Relaxed structures: C2/m NbSb2(20-1) on F-43m ZnS(110)

3 cells of NbSb2(20-1) on 4 of ZnS(110), with [1-32] along [1-1-1]; the film is strained by +4.0% and −2.1% in the plane and −0.2% along its normal. The learned potential PET-MAD placed the film on the substrate, for up to three pairs of terminations. DFT then relaxed up to 6 Å on each side of the interface, with the rest of the substrate held and the rest of the film rigid, and the same atoms of each slab alone.

The interface (18 Nb, 40 S, 36 Sb and 40 Zn atoms), relaxed in r2SCAN+rVV10:
134
Lattice="7.595 5.3705 0 -7.595 5.3705 0 0 0 46.08" pbc="T T F"
S -3.799 4.121 6.765
S -0.002 4.121 6.765
S 3.796 4.121 6.765
S -0.002 9.491 6.765
Zn -1.902 3.067 7.33
Zn 1.896 3.067 7.33
Zn -1.902 8.438 7.33
Zn 1.896 8.438 7.33
Zn -3.796 5.366 8.705
Zn 0.002 5.366 8.705
Zn 3.799 5.366 8.705
Zn 0.002 10.737 8.705
S -1.898 1.343 8.806
S 1.9 1.343 8.806
S -1.898 6.714 8.806
S 1.9 6.714 8.806
Zn -1.898 2.696 10.713
Zn 1.9 2.696 10.713
S -3.796 4.047 10.663
S 0.001 4.047 10.663
S 3.799 4.047 10.663
Zn -1.898 8.066 10.713
Zn 1.9 8.066 10.713
S 0.001 9.418 10.663
Zn 0 0 12.583
S -1.899 1.343 12.583
S 1.899 1.343 12.583
Zn -3.798 5.37 12.583
Zn 0 5.37 12.583
Zn 3.798 5.371 12.583
S -1.899 6.713 12.583
S 1.899 6.713 12.583
Zn -1.899 2.685 14.482
Zn 1.899 2.685 14.482
S -3.798 4.028 14.482
S 0 4.028 14.482
S 3.798 4.028 14.482
Zn -1.899 8.056 14.482
Zn 1.899 8.056 14.482
S 0 9.398 14.482
Zn 0 0 16.381
S -1.899 1.343 16.381
S 1.899 1.343 16.381
Zn -3.798 5.37 16.381
Zn 0 5.37 16.381
Zn 3.798 5.371 16.381
S -1.899 6.713 16.381
S 1.899 6.713 16.381
Zn -1.899 2.685 18.28
Zn 1.899 2.685 18.28
S -3.798 4.028 18.28
S 0 4.028 18.28
S 3.798 4.028 18.28
Zn -1.899 8.056 18.28
Zn 1.899 8.056 18.28
S 0 9.398 18.28
Zn -0.039 5.404 20.141
S -5.698 6.687 20.131
S 1.884 6.693 20.148
S -1.903 1.359 20.199
Zn -3.779 5.394 20.152
Zn 3.818 5.371 20.18
Zn 7.562 5.363 20.185
S -1.911 6.77 20.263
S 0.032 3.954 21.935
Zn 1.996 2.729 21.96
S -3.864 3.956 21.96
Zn 1.779 8.092 21.993
Zn -1.918 2.724 22.108
S 3.864 4.092 22.142
S -0.094 9.45 22.146
Zn -1.917 7.958 22.335
Zn 0.036 0.343 23.77
S 2.037 1.475 23.842
Zn -3.934 5.23 23.849
Zn 0.09 5.196 23.831
Zn 3.739 5.705 23.785
S 1.727 6.822 23.893
S -1.92 6.357 24.119
S -1.936 1.61 24.156
Sb 0.157 3.895 26.213
Sb -4.055 3.902 26.265
Sb 0.133 0.19 26.391
Sb 0.211 7.514 26.448
Sb 3.542 5.562 26.498
Sb -4.115 7.519 26.525
Nb -1.961 2.074 27.1
Nb -1.937 5.723 27.107
Nb -1.92 9.227 27.332
Nb 1.133 2.098 28.311
Nb 1.154 5.647 28.353
Nb 1.207 9.249 28.396
Sb -4.25 5.637 28.865
Sb 3.337 7.463 28.896
Sb 3.288 3.876 28.963
Sb -1.013 3.879 29.242
Sb 6.618 5.681 29.322
Sb -0.973 7.438 29.309
Sb 0.947 2.087 31.302
Sb 0.947 5.667 31.302
Sb 0.947 9.247 31.302
Sb 4.24 3.865 31.622
Sb -3.355 5.655 31.622
Sb 4.24 7.445 31.622
Nb -1.2 3.875 32.254
Nb 6.395 5.665 32.254
Nb -1.2 7.455 32.254
Nb 1.872 3.877 33.398
Nb -5.723 5.667 33.398
Nb 1.872 7.457 33.398
Sb -3.572 3.879 34.032
Sb 4.023 5.669 34.032
Sb -3.572 7.46 34.032
Sb -0.275 2.084 34.35
Sb -0.275 5.665 34.35
Sb -0.275 9.245 34.35
Sb 1.668 3.877 36.315
Sb -5.927 5.668 36.315
Sb 1.668 7.458 36.315
Sb -2.608 3.875 36.718
Sb 4.987 5.665 36.718
Sb -2.608 7.455 36.718
Nb -0.464 2.085 37.272
Nb -0.464 5.666 37.272
Nb -0.464 9.246 37.272
Nb 2.605 2.087 38.313
Nb -4.99 3.878 38.313
Nb 2.605 5.668 38.313
Sb -2.86 2.089 39.168
Sb 4.735 3.879 39.168
Sb -2.86 5.669 39.168
Sb 0.568 3.876 39.403
Sb -7.027 5.666 39.403
Sb 0.568 7.456 39.403

The strained slab of C2/m NbSb2(20-1) alone (18 Nb and 36 Sb atoms), relaxed in r2SCAN+rVV10:
54
Lattice="7.595 5.3705 0 -7.595 5.3705 0 0 0 26.88" pbc="T T F"
Sb 0.098 0.315 6.877
Sb 0.098 3.895 6.878
Sb 0.098 7.476 6.877
Sb -4.028 3.894 7.041
Sb 3.567 5.684 7.041
Sb -4.028 7.474 7.041
Nb -1.931 2.105 7.908
Nb -1.931 5.684 7.908
Nb -1.931 9.265 7.908
Nb 1.12 2.104 8.957
Nb 1.121 5.684 8.957
Nb 1.121 9.265 8.957
Sb 3.267 3.894 9.486
Sb -4.328 5.684 9.486
Sb 3.267 7.474 9.486
Sb -0.977 3.894 9.938
Sb 6.618 5.684 9.937
Sb -0.977 7.474 9.937
Sb 0.935 2.105 11.915
Sb 0.935 5.686 11.915
Sb 0.935 9.266 11.915
Sb 4.228 3.884 12.235
Sb -3.367 5.674 12.235
Sb 4.228 7.464 12.235
Nb -1.212 3.894 12.867
Nb 6.383 5.684 12.867
Nb -1.212 7.474 12.867
Nb 1.86 3.895 14.011
Nb -5.735 5.685 14.011
Nb 1.86 7.476 14.011
Sb -3.584 3.898 14.645
Sb 4.011 5.688 14.645
Sb -3.584 7.478 14.645
Sb -0.286 2.103 14.963
Sb -0.286 5.683 14.963
Sb -0.286 9.264 14.963
Sb 1.656 3.896 16.928
Sb -5.939 5.686 16.928
Sb 1.656 7.477 16.928
Sb -2.619 3.894 17.331
Sb 4.976 5.684 17.331
Sb -2.619 7.474 17.331
Nb -0.475 2.104 17.884
Nb -0.475 5.684 17.884
Nb -0.475 9.265 17.884
Nb 2.594 2.106 18.926
Nb -5.001 3.896 18.926
Nb 2.594 5.686 18.926
Sb -2.872 2.108 19.781
Sb 4.723 3.898 19.781
Sb -2.872 5.688 19.781
Sb 0.557 3.895 20.016
Sb -7.038 5.685 20.016
Sb 0.557 7.475 20.016
